Relaxed surfaces of Ni12Ta7OsTe12 (P2/m)

Miller indices refer to the conventional cell with roughly a = 6.4 Å, b = 3.5 Å, c = 55.1 Å, beta = 92.4°. A slab's termination, or an adsorbate's site, needn't be the most stable one. Unless it was free, the lattice is the bulk crystal's, which may come from another functional.

A (001) slab (24 Ni, 2 Os, 14 Ta and 24 Te atoms), relaxed in r2SCAN+rVV10 with the first 48 atoms held:
64
Lattice="3.5426 0 0 0 6.4481 0 0 0 66.6554" pbc="T T F"
Te 0 3.899 12.614
Te 1.771 0.698 12.848
Te 0 5.899 16.121
Te 1.771 2.691 16.355
Ni 0 1.425 17.678
Ni 0 3.936 17.685
Ta 1.771 5.906 18.375
Ta 1.771 2.682 19.266
Ni 0 0.715 19.963
Ni 0 4.653 19.956
Te 1.771 5.897 21.285
Te 0 2.69 21.519
Te 1.771 1.442 24.793
Te 0 4.689 25.027
Ni 1.771 3.42 26.34
Ni 1.771 5.931 26.367
Ta 0 1.444 27.046
Ta 0 4.668 27.937
Ni 1.771 0.196 28.644
Ni 1.771 2.707 28.617
Te 0 1.465 29.957
Te 1.771 4.666 30.191
Te 0 5.914 33.462
Te 1.771 2.669 33.693
Ni 0 1.427 35.031
Ni 0 3.937 35.011
Ta 1.771 5.909 35.714
Ta 1.771 2.685 36.602
Ni 0 0.711 37.305
Ni 0 4.652 37.291
Te 1.771 5.901 38.63
Te 0 2.683 38.853
Te 1.771 1.653 42.204
Te 0 4.746 42.24
Ni 1.771 3.537 43.777
Os 1.771 6.071 43.836
Ta 0 1.582 44.527
Ta 0 4.792 45.246
Ni 1.771 0 46.334
Ni 1.771 3.224 46.334
Ta 0 1.657 47.421
Ta 0 4.866 48.14
Os 1.771 0.377 48.831
Ni 1.771 2.911 48.89
Te 0 1.702 50.428
Te 1.771 4.795 50.463
Te 0 3.765 53.814
Te 1.771 0.547 54.037
Te 1.771 3.913 7.44
Te 0 0.685 7.683
Ni 1.771 1.944 9.005
Ni 1.771 5.878 9.017
Ta 0 3.916 9.699
Ta 0 0.692 10.59
Ni 1.771 2.659 11.278
Ni 1.771 5.168 11.297
Ni 0 1.795 55.372
Ni 0 5.738 55.367
Ta 1.771 3.767 56.07
Ta 1.771 0.542 56.957
Ni 0 2.51 57.647
Ni 0 5.024 57.643
Te 1.771 3.768 58.974
Te 0 0.543 59.216
